Relaxed crystal structures

Rb2CoCl6 (Fm-3m), relaxed in r2SCAN+U:
{"group": "Fm-3m", "cell": {"a": 9.802}, "sites": [["Rb", "8c", 0.25, 0.25, 0.25], ["Co", "4a", 0, 0, 0], ["Cl", "24e", 0.2297, 0, 0]]}

RbCoCrCl6 (Cm), relaxed in r2SCAN+U:
{"group": "Cm", "cell": {"a": 11.639, "b": 6.834, "c": 6.801, "beta": 125.33}, "sites": [["Rb", "2a", 0, 0, 0], ["Co", "2a", 0.2534, 0, 0.7464], ["Cr", "2a", 0.7494, 0, 0.246], ["Cl", "2a", 0.5052, 0, 0.9227], ["Cl", "2a", 0.9958, 0, 0.5402], ["Cl", "4b", 0.2157, 0.2644, 0.4678], ["Cl", "4b", 0.2831, 0.2443, 0.0462]]}

CsCoCrCl6 (F-43m), relaxed in r2SCAN+U:
{"group": "F-43m", "cell": {"a": 9.752}, "sites": [["Cs", "4c", 0.25, 0.25, 0.25], ["Co", "4a", 0, 0, 0], ["Cr", "4b", 0.5, 0.5, 0.5], ["Cl", "24f", 0.2547, 0, 0]]}

CsCoCrCl6 (F-43m), relaxed in r2SCAN:
{"group": "F-43m", "cell": {"a": 9.712}, "sites": [["Cs", "4c", 0.25, 0.25, 0.25], ["Co", "4a", 0, 0, 0], ["Cr", "4b", 0.5, 0.5, 0.5], ["Cl", "24f", 0.2535, 0, 0]]}
